Relaxed structures: P-3m1 ZrTe2(0001) on C2/m NbSb2(001)

7 cells of ZrTe2(0001) on 5 of NbSb2(001), with [1-540] along [100]; the film is strained by +0.1% and −2.8% in the plane and +1.1% along its normal. The learned potential PET-MAD placed the film on the substrate, for up to three pairs of terminations. DFT then relaxed up to 6 Å on each side of the interface, with the rest of the substrate held and the rest of the film rigid, and the same atoms of each slab alone.

The interface (20 Nb, 40 Sb, 28 Te and 14 Zr atoms), relaxed in r2SCAN+rVV10:
102
Lattice="0 10.2621 0 -9.1446 5.131 0 0 0 38.4" pbc="T T F"
Sb -7.318 5.703 6.537
Sb -3.66 5.703 6.537
Sb -0.002 5.703 6.537
Sb -5.489 10.834 6.537
Sb -1.831 10.834 6.537
Sb -3.659 2.742 7.249
Sb -0.001 2.742 7.249
Sb -5.487 7.873 7.249
Sb -1.83 7.873 7.249
Sb -7.316 13.004 7.249
Nb -1.828 1.734 9.227
Nb -7.315 6.865 9.227
Nb -3.657 6.865 9.227
Nb 0.001 6.865 9.227
Nb -5.486 11.996 9.227
Sb -5.486 4.655 9.778
Sb -1.828 4.656 9.778
Sb -7.315 9.787 9.778
Sb -3.657 9.787 9.778
Sb 0 9.787 9.778
Sb -3.658 2.377 11.409
Sb 0 2.377 11.409
Sb -5.487 7.508 11.409
Sb -1.829 7.508 11.409
Sb -7.316 12.639 11.409
Nb -7.316 5.307 11.989
Nb -3.658 5.307 11.989
Nb 0 5.307 11.989
Nb -5.487 10.438 11.989
Nb -1.829 10.438 11.989
Sb -5.487 4.411 13.973
Sb -1.829 4.411 13.973
Sb -7.316 9.542 13.973
Sb -3.658 9.542 13.973
Sb 0 9.542 13.973
Sb -1.829 1.656 14.487
Sb -7.316 6.787 14.487
Sb -3.658 6.787 14.487
Sb 0 6.787 14.487
Sb -5.487 11.918 14.487
Nb -0.009 0.727 16.489
Nb -5.491 5.886 16.491
Nb -1.824 5.868 16.502
Nb -7.303 10.993 16.491
Nb -3.651 11.01 16.479
Sb -1.875 8.79 16.994
Sb -7.289 13.927 17.011
Sb -3.642 3.702 17.119
Sb -5.524 8.824 17.085
Sb -0.007 3.711 17.153
Sb -1.84 1.496 18.626
Sb -7.353 6.625 18.608
Sb -3.65 6.576 18.601
Sb -9.088 11.72 18.642
Sb -5.458 11.696 18.634
Nb -0.038 9.601 18.981
Nb -5.591 4.465 19.184
Nb -3.632 9.471 19.172
Nb -1.852 4.454 19.386
Nb -7.278 9.483 19.36
Te -5.382 7.816 21.22
Te -0.099 3.174 21.309
Te -3.997 3.767 21.362
Te -7.85 4.43 21.4
Te -1.522 6.821 21.456
Te -2.82 10.523 21.594
Te -6.782 11.253 21.596
Zr -5.739 5.533 23.048
Zr -0.467 0.866 23.177
Zr -1.938 4.63 23.247
Zr -3.314 8.227 23.274
Zr -7.129 8.973 23.268
Zr -4.601 11.924 23.412
Zr -8.566 12.552 23.401
Te -6.323 13.512 24.949
Te -2.28 2.339 24.953
Te -3.697 6.024 25.04
Te -7.544 6.749 24.995
Te -1.109 9.015 25.031
Te -5.015 9.698 25.116
Te -8.95 10.357 25.118
Te -0.244 3.059 28.235
Te -4.163 3.792 28.235
Te -1.551 6.724 28.235
Te -5.47 7.457 28.235
Te -2.857 10.389 28.235
Te -6.776 11.122 28.235
Te -8.082 14.787 28.235
Zr -0.692 0.835 30.023
Zr -1.998 4.5 30.023
Zr -5.917 5.233 30.023
Zr -3.304 8.165 30.023
Zr -7.223 8.898 30.023
Zr -4.611 11.83 30.023
Zr -8.53 12.563 30.023
Te -2.436 2.295 31.818
Te -3.742 5.96 31.818
Te -7.661 6.693 31.818
Te -1.129 8.892 31.818
Te -5.048 9.625 31.818
Te -8.967 10.358 31.818
Te -6.355 13.29 31.818

The strained slab of P-3m1 ZrTe2(0001) alone (28 Te and 14 Zr atoms), relaxed in r2SCAN+rVV10:
42
Lattice="0 10.2621 0 -9.1446 5.131 0 0 0 24" pbc="T T F"
Te -0.198 3.122 6.786
Te -4.115 3.855 6.784
Te -8.036 4.588 6.786
Te -1.503 6.789 6.785
Te -5.423 7.521 6.785
Te -2.81 10.453 6.786
Te -6.729 11.185 6.785
Zr -0.641 0.904 8.581
Zr -1.946 4.571 8.581
Zr -5.864 5.302 8.579
Zr -3.252 8.234 8.581
Zr -7.173 8.966 8.581
Zr -4.56 11.898 8.58
Zr -8.477 12.632 8.581
Te -2.392 2.361 10.37
Te -3.697 6.027 10.372
Te -7.616 6.758 10.371
Te -1.084 8.958 10.372
Te -5.004 9.693 10.371
Te -8.922 10.425 10.372
Te -6.31 13.357 10.37
Te -0.217 3.075 13.632
Te -4.136 3.808 13.632
Te -8.055 4.541 13.632
Te -1.523 6.74 13.632
Te -5.442 7.473 13.632
Te -2.829 10.405 13.632
Te -6.748 11.138 13.632
Zr -0.664 0.851 15.421
Zr -1.97 4.516 15.421
Zr -5.889 5.249 15.421
Zr -3.277 8.181 15.421
Zr -7.196 8.914 15.421
Zr -4.583 11.846 15.421
Zr -8.502 12.579 15.421
Te -2.408 2.311 17.216
Te -3.714 5.976 17.216
Te -7.633 6.709 17.216
Te -1.101 8.908 17.216
Te -5.021 9.641 17.216
Te -8.94 10.374 17.216
Te -6.327 13.306 17.216

The interface (20 Nb, 40 Sb, 28 Te and 14 Zr atoms), relaxed in r2SCAN+rVV10:
102
Lattice="0 10.2621 0 -9.1446 5.131 0 0 0 40.32" pbc="T T F"
Sb -3.664 2.691 6.73
Sb -0.006 2.691 6.73
Sb -5.493 7.822 6.73
Sb -1.835 7.822 6.73
Sb -7.322 12.953 6.73
Nb -1.83 1.778 8.62
Nb -7.317 6.909 8.62
Nb -3.659 6.909 8.62
Nb -0.002 6.909 8.62
Nb -5.488 12.04 8.62
Sb -5.486 4.676 9.089
Sb -1.829 4.676 9.089
Sb -7.315 9.807 9.089
Sb -3.658 9.807 9.089
Sb 0 9.807 9.089
Sb -3.659 2.406 10.79
Sb -0.001 2.406 10.79
Sb -5.488 7.537 10.79
Sb -1.83 7.537 10.79
Sb -7.317 12.668 10.79
Nb -7.317 5.311 11.34
Nb -3.659 5.311 11.34
Nb -0.001 5.311 11.34
Nb -5.488 10.442 11.34
Nb -1.83 10.442 11.34
Sb -5.487 4.411 13.322
Sb -1.829 4.411 13.322
Sb -7.316 9.542 13.322
Sb -3.658 9.542 13.322
Sb 0 9.542 13.322
Sb -1.829 1.656 13.836
Sb -7.316 6.787 13.836
Sb -3.658 6.787 13.836
Sb 0 6.787 13.836
Sb -5.487 11.918 13.836
Nb -9.117 5.892 15.828
Nb -5.48 5.914 15.82
Nb -1.85 5.883 15.838
Nb -7.326 10.994 15.86
Nb -3.628 11.001 15.852
Sb -3.682 3.688 16.319
Sb -1.798 8.818 16.35
Sb -7.271 13.958 16.32
Sb -0.015 3.679 16.364
Sb -5.476 8.817 16.357
Sb -1.795 1.467 18.039
Sb -0.028 6.653 17.981
Sb -5.491 11.74 18.028
Sb -7.272 6.616 18.089
Sb -3.679 6.6 18.087
Nb -5.459 4.331 18.509
Nb -1.897 4.38 18.471
Nb -7.339 9.54 18.515
Nb -3.653 9.505 18.506
Nb -9.046 14.634 18.482
Sb -3.574 3.007 20.254
Sb -7.235 13.469 20.303
Sb -0.141 4.907 20.491
Sb -1.703 9.394 20.473
Sb -5.499 9.677 20.541
Te -1.507 7.198 23.147
Te -0.195 3.463 23.238
Te -4.125 4.212 23.219
Te -8.039 4.939 23.2
Te -5.439 7.905 23.194
Te -2.834 10.841 23.243
Te -6.723 11.533 23.246
Zr -0.659 1.236 25.04
Zr -1.953 4.97 24.989
Zr -5.896 5.66 25.009
Zr -3.261 8.625 25.017
Zr -8.484 13.003 25.011
Zr -7.165 9.357 25.057
Zr -4.571 12.279 25.056
Te -2.371 2.747 26.79
Te -3.705 6.395 26.768
Te -7.611 7.114 26.795
Te -1.087 9.306 26.81
Te -4.995 10.048 26.826
Te -8.945 10.794 26.797
Te -6.319 13.729 26.809
Te -0.226 3.432 29.979
Te -4.145 4.165 29.979
Te -8.064 4.898 29.979
Te -1.533 7.097 29.979
Te -5.452 7.83 29.979
Te -2.839 10.762 29.979
Te -6.758 11.495 29.979
Zr -0.673 1.208 31.767
Zr -1.98 4.873 31.767
Zr -5.899 5.606 31.767
Zr -3.286 8.538 31.767
Zr -7.205 9.271 31.767
Zr -4.593 12.203 31.767
Zr -8.512 12.936 31.767
Te -2.417 2.668 33.562
Te -3.724 6.333 33.562
Te -7.643 7.066 33.562
Te -1.111 9.265 33.562
Te -5.03 9.998 33.562
Te -8.949 10.731 33.562
Te -6.337 13.663 33.562

The interface (20 Nb, 40 Sb, 28 Te and 14 Zr atoms), relaxed in r2SCAN+rVV10:
102
Lattice="0 10.2621 0 -9.1446 5.131 0 0 0 40.32" pbc="T T F"
Nb -3.658 2.561 7.182
Nb 0 2.561 7.182
Sb -7.319 5.531 7.229
Sb -3.661 5.531 7.229
Sb -0.003 5.531 7.229
Nb -5.487 7.692 7.182
Nb -1.829 7.692 7.182
Sb -5.49 10.662 7.229
Sb -1.832 10.662 7.229
Nb -7.316 12.823 7.182
Sb -5.486 3.357 9.135
Sb -1.828 3.357 9.135
Sb -7.315 8.488 9.135
Sb -3.657 8.488 9.135
Sb 0.001 8.488 9.135
Nb 0 1.11 9.584
Nb -5.487 6.242 9.584
Nb -1.829 6.242 9.584
Nb -7.315 11.373 9.584
Nb -3.658 11.373 9.584
Sb -7.316 5.346 11.609
Sb -3.658 5.346 11.609
Sb 0 5.347 11.609
Sb -5.487 10.478 11.609
Sb -1.829 10.478 11.609
Sb -3.658 2.592 12.123
Sb 0 2.592 12.123
Sb -5.487 7.723 12.123
Sb -1.829 7.723 12.123
Sb -7.316 12.854 12.123
Nb -1.829 1.696 14.108
Nb -7.316 6.827 14.108
Nb -3.658 6.827 14.108
Nb 0 6.827 14.108
Nb -5.487 11.958 14.108
Sb -5.488 4.627 14.654
Sb -1.835 4.628 14.668
Sb -7.326 9.76 14.671
Sb -3.665 9.761 14.664
Sb -0.002 9.759 14.653
Sb -3.659 2.368 16.315
Sb -9.144 7.508 16.318
Sb -5.488 7.512 16.319
Sb -1.833 7.511 16.316
Sb -7.319 12.631 16.313
Nb -7.307 5.294 16.836
Nb -1.82 10.431 16.837
Nb -3.67 5.303 16.852
Nb -0.024 5.308 16.864
Nb -5.499 10.434 16.854
Sb -5.494 4.231 18.732
Sb -1.867 4.301 18.787
Sb -7.351 9.451 18.794
Sb -3.643 9.457 18.782
Sb -9.125 14.546 18.759
Sb -1.747 1.281 19.524
Sb -7.216 6.463 19.487
Sb -3.732 6.504 19.5
Sb -0.079 6.457 19.561
Sb -5.5 11.521 19.571
Te -2.094 8.159 22.742
Te -6.015 8.881 22.739
Te -0.794 4.476 22.767
Te -4.721 5.21 22.803
Te -8.645 5.965 22.828
Te -3.412 11.849 22.817
Te -7.321 12.575 22.779
Zr -7.762 10.343 24.542
Zr -1.236 2.282 24.613
Zr -5.163 3.011 24.614
Zr -2.533 5.945 24.554
Zr -6.454 6.678 24.584
Zr -3.849 9.609 24.551
Zr -9.083 14.006 24.579
Te -2.986 3.749 26.38
Te -6.92 4.47 26.379
Te -0.372 6.656 26.352
Te -4.283 7.402 26.353
Te -8.2 8.146 26.367
Te -1.697 10.318 26.371
Te -5.608 11.044 26.36
Te -0.83 4.443 29.563
Te -4.749 5.176 29.563
Te -8.668 5.909 29.563
Te -2.136 8.108 29.563
Te -6.055 8.841 29.563
Te -3.443 11.773 29.563
Te -7.362 12.506 29.563
Zr -1.277 2.219 31.352
Zr -5.196 2.952 31.352
Zr -2.583 5.884 31.352
Zr -6.503 6.617 31.352
Zr -3.89 9.549 31.352
Zr -7.809 10.282 31.352
Zr -9.115 13.947 31.352
Te -3.021 3.679 33.147
Te -6.94 4.412 33.147
Te -0.408 6.611 33.147
Te -4.327 7.344 33.147
Te -8.246 8.077 33.147
Te -1.715 10.276 33.147
Te -5.634 11.009 33.147
